Relaxed structures from a DFT study of atomic I adsorbed on Si-terminated CoSi2(111)

They can include metastable forms and reference structures, such as a clean host or a free molecule. Learned potentials proposed many of the starting structures, and made any amorphous part.

A slab (Co36ISi72), relaxed in rev-vdW-DF2 with the first 54 atoms held:
109
Lattice="11.3475 0 0 -5.6737 9.8272 0 0 0 27.5" pbc="T T F"
Si 0 2.184 6
Si 3.783 2.184 6
Si 7.565 2.184 6
Si -1.891 5.46 6
Si 1.891 5.46 6
Si 5.674 5.46 6
Si -3.782 8.735 6
Si 0 8.735 6
Si 3.783 8.735 6
Co 1.891 1.092 6.772
Co 5.674 1.092 6.772
Co 9.456 1.092 6.772
Co 0 4.368 6.772
Co 3.783 4.368 6.772
Co 7.565 4.368 6.772
Co -1.891 7.643 6.772
Co 1.891 7.643 6.772
Co 5.674 7.643 6.772
Si 0 0 7.544
Si 3.783 0 7.544
Si 7.565 0 7.544
Si -1.891 3.276 7.544
Si 1.891 3.276 7.544
Si 5.674 3.276 7.544
Si -3.783 6.552 7.544
Si 0 6.552 7.544
Si 3.783 6.552 7.544
Si 1.891 1.092 9.088
Si 5.674 1.092 9.088
Si 9.456 1.092 9.088
Si 0 4.368 9.088
Si 3.783 4.368 9.088
Si 7.565 4.368 9.088
Si -1.891 7.643 9.088
Si 1.891 7.643 9.088
Si 5.674 7.643 9.088
Co 0 0 9.861
Co 3.783 0 9.861
Co 7.565 0 9.861
Co -1.891 3.276 9.861
Co 1.891 3.276 9.861
Co 5.674 3.276 9.861
Co -3.783 6.552 9.861
Co 0 6.552 9.861
Co 3.783 6.552 9.861
Si 0 2.184 10.633
Si 3.783 2.184 10.633
Si 7.565 2.184 10.633
Si -1.891 5.46 10.633
Si 1.891 5.46 10.633
Si 5.674 5.46 10.633
Si -3.782 8.735 10.633
Si 0 8.735 10.633
Si 3.783 8.735 10.633
Si -1.858 3.268 12.195
Si 1.922 3.255 12.188
Si 5.71 3.256 12.188
Si -3.746 6.537 12.194
Si 0.029 6.535 12.193
Si 3.816 6.534 12.188
Si -5.634 9.804 12.196
Si -1.86 9.804 12.191
Si 1.916 9.803 12.196
Co 0.028 2.167 12.933
Co 3.814 2.165 12.925
Co 7.599 2.167 12.933
Co 1.921 5.442 12.925
Co 5.705 5.442 12.926
Co 3.813 8.718 12.935
Co -1.862 5.455 12.955
Co -3.743 8.714 12.959
Co 0.017 8.712 12.957
Si 1.919 1.079 13.708
Si 5.698 1.078 13.707
Si 9.482 1.077 13.712
Si 0.026 4.356 13.712
Si 3.807 4.356 13.696
Si 7.589 4.355 13.714
Si 1.914 7.628 13.708
Si 5.7 7.627 13.711
Si -1.867 7.628 13.768
Si 0.029 2.168 15.247
Si 3.806 2.205 15.226
Si 7.587 2.168 15.245
Si 1.931 5.437 15.229
Si 5.683 5.437 15.231
Si 3.808 8.72 15.249
Si -1.867 5.449 15.273
Si -3.748 8.725 15.276
Si 0.013 8.724 15.275
Co 1.92 1.088 16.011
Co 5.693 1.088 16.01
Co 9.48 1.079 16.018
Co 0.023 4.347 16.02
Co 7.588 4.345 16.023
Co 3.805 4.364 16.006
Co 1.915 7.635 16.011
Co 5.696 7.635 16.015
Co -1.87 7.614 16.116
Si 3.803 0.075 16.696
Si -1.873 3.255 16.694
Si 1.917 3.273 16.701
Si 5.682 3.271 16.701
Si 0.09 6.498 16.657
Si 3.799 6.542 16.702
Si 7.511 6.495 16.661
Si -5.657 9.823 16.693
Si 1.911 9.823 16.686
I -1.88 8.084 18.749

A slab (Co36ISi72), relaxed in rev-vdW-DF2 with the first 54 atoms held:
109
Lattice="11.3475 0 0 -5.6737 9.8272 0 0 0 27.5" pbc="T T F"
Si 0 2.184 6
Si 3.783 2.184 6
Si 7.565 2.184 6
Si -1.891 5.46 6
Si 1.891 5.46 6
Si 5.674 5.46 6
Si -3.782 8.735 6
Si 0 8.735 6
Si 3.783 8.735 6
Co 1.891 1.092 6.772
Co 5.674 1.092 6.772
Co 9.456 1.092 6.772
Co 0 4.368 6.772
Co 3.783 4.368 6.772
Co 7.565 4.368 6.772
Co -1.891 7.643 6.772
Co 1.891 7.643 6.772
Co 5.674 7.643 6.772
Si 0 0 7.544
Si 3.783 0 7.544
Si 7.565 0 7.544
Si -1.891 3.276 7.544
Si 1.891 3.276 7.544
Si 5.674 3.276 7.544
Si -3.783 6.552 7.544
Si 0 6.552 7.544
Si 3.783 6.552 7.544
Si 1.891 1.092 9.088
Si 5.674 1.092 9.088
Si 9.456 1.092 9.088
Si 0 4.368 9.088
Si 3.783 4.368 9.088
Si 7.565 4.368 9.088
Si -1.891 7.643 9.088
Si 1.891 7.643 9.088
Si 5.674 7.643 9.088
Co 0 0 9.861
Co 3.783 0 9.861
Co 7.565 0 9.861
Co -1.891 3.276 9.861
Co 1.891 3.276 9.861
Co 5.674 3.276 9.861
Co -3.783 6.552 9.861
Co 0 6.552 9.861
Co 3.783 6.552 9.861
Si 0 2.184 10.633
Si 3.783 2.184 10.633
Si 7.565 2.184 10.633
Si -1.891 5.46 10.633
Si 1.891 5.46 10.633
Si 5.674 5.46 10.633
Si -3.782 8.735 10.633
Si 0 8.735 10.633
Si 3.783 8.735 10.633
Si -1.857 3.259 12.188
Si 1.927 3.26 12.191
Si 5.703 3.259 12.193
Si -3.758 6.526 12.195
Si 0.04 6.528 12.196
Si 3.813 6.527 12.194
Si -5.638 9.805 12.188
Si -1.858 9.817 12.195
Si 1.923 9.806 12.188
Co 0.033 2.165 12.925
Co 7.596 2.167 12.925
Co -1.862 5.443 12.933
Co -3.75 8.714 12.933
Co 0.031 8.717 12.935
Co 3.814 8.717 12.926
Co 3.812 2.18 12.957
Co 1.93 5.436 12.959
Co 5.693 5.437 12.955
Si 1.916 1.078 13.707
Si 5.699 1.08 13.708
Si 9.479 1.077 13.696
Si 0.025 4.35 13.708
Si 7.589 4.35 13.713
Si -1.865 7.628 13.712
Si 1.919 7.628 13.711
Si 5.697 7.629 13.714
Si 3.809 4.354 13.768
Si -0.006 2.152 15.226
Si 7.604 2.16 15.229
Si -1.862 5.442 15.247
Si -3.757 8.725 15.245
Si 0.026 8.721 15.249
Si 3.808 8.738 15.231
Si 3.799 2.179 15.275
Si 1.918 5.434 15.276
Si 5.696 5.444 15.272
Co 1.905 1.078 16.009
Co 5.692 1.076 16.01
Co 9.471 1.073 16.005
Co 0.018 4.344 16.011
Co 7.595 4.358 16.02
Co -1.868 7.629 16.017
Co 1.91 7.628 16.015
Co 5.705 7.634 16.023
Co 3.819 4.364 16.116
Si 1.837 3.22 16.697
Si 5.765 3.225 16.656
Si -1.875 3.254 16.7
Si -3.754 6.546 16.694
Si 0.012 6.539 16.692
Si 3.805 6.626 16.66
Si -5.664 9.822 16.7
Si -1.877 9.812 16.684
Si 1.907 9.817 16.701
I 3.402 4.136 18.748

A slab (Co36ISi72), relaxed in rev-vdW-DF2 with the first 54 atoms held:
109
Lattice="11.3475 0 0 -5.6737 9.8272 0 0 0 27.5" pbc="T T F"
Si 0 2.184 6
Si 3.783 2.184 6
Si 7.565 2.184 6
Si -1.891 5.46 6
Si 1.891 5.46 6
Si 5.674 5.46 6
Si -3.782 8.735 6
Si 0 8.735 6
Si 3.783 8.735 6
Co 1.891 1.092 6.772
Co 5.674 1.092 6.772
Co 9.456 1.092 6.772
Co 0 4.368 6.772
Co 3.783 4.368 6.772
Co 7.565 4.368 6.772
Co -1.891 7.643 6.772
Co 1.891 7.643 6.772
Co 5.674 7.643 6.772
Si 0 0 7.544
Si 3.783 0 7.544
Si 7.565 0 7.544
Si -1.891 3.276 7.544
Si 1.891 3.276 7.544
Si 5.674 3.276 7.544
Si -3.783 6.552 7.544
Si 0 6.552 7.544
Si 3.783 6.552 7.544
Si 1.891 1.092 9.088
Si 5.674 1.092 9.088
Si 9.456 1.092 9.088
Si 0 4.368 9.088
Si 3.783 4.368 9.088
Si 7.565 4.368 9.088
Si -1.891 7.643 9.088
Si 1.891 7.643 9.088
Si 5.674 7.643 9.088
Co 0 0 9.861
Co 3.783 0 9.861
Co 7.565 0 9.861
Co -1.891 3.276 9.861
Co 1.891 3.276 9.861
Co 5.674 3.276 9.861
Co -3.783 6.552 9.861
Co 0 6.552 9.861
Co 3.783 6.552 9.861
Si 0 2.184 10.633
Si 3.783 2.184 10.633
Si 7.565 2.184 10.633
Si -1.891 5.46 10.633
Si 1.891 5.46 10.633
Si 5.674 5.46 10.633
Si -3.782 8.735 10.633
Si 0 8.735 10.633
Si 3.783 8.735 10.633
Si -1.859 3.259 12.192
Si 1.923 3.257 12.192
Si 5.706 3.257 12.192
Si -3.752 6.534 12.179
Si 0.031 6.532 12.192
Si 3.815 6.531 12.191
Si -5.64 9.809 12.191
Si -1.859 9.809 12.192
Si 1.924 9.809 12.188
Co 0.03 2.168 12.943
Co 3.811 2.168 12.942
Co 7.595 2.163 12.934
Co 1.92 5.441 12.943
Co -3.752 8.72 12.95
Co 0.033 8.72 12.933
Co 3.809 8.72 12.93
Co -1.862 5.442 12.952
Co 5.702 5.44 12.95
Si 1.915 1.08 13.71
Si 5.698 1.078 13.705
Si 9.482 1.077 13.705
Si 0.025 4.353 13.71
Si 3.805 4.353 13.71
Si 7.589 4.352 13.687
Si -1.866 7.63 13.687
Si 1.917 7.629 13.705
Si 5.698 7.63 13.686
Si 7.59 2.157 15.243
Si 0.035 8.727 15.243
Si 3.798 8.726 15.242
Si 0.024 2.17 15.258
Si 3.807 2.17 15.258
Si -1.867 5.446 15.278
Si 1.915 5.446 15.258
Si 5.696 5.445 15.275
Si -3.758 8.725 15.275
Co 1.913 1.084 16.018
Co 5.7 1.076 16.01
Co 9.476 1.076 16.009
Co 7.586 4.342 15.97
Co 0.025 4.354 16.016
Co 3.801 4.354 16.017
Co -1.859 7.638 15.971
Co 1.915 7.635 16.01
Co 5.687 7.636 15.969
Si -1.873 3.256 16.668
Si 1.907 3.267 16.694
Si 5.69 3.257 16.667
Si -3.766 6.543 16.703
Si 0.024 6.547 16.67
Si 3.795 6.546 16.671
Si -5.663 9.82 16.67
Si -1.867 9.822 16.668
Si 1.909 9.816 16.693
I -3.741 6.51 19.217
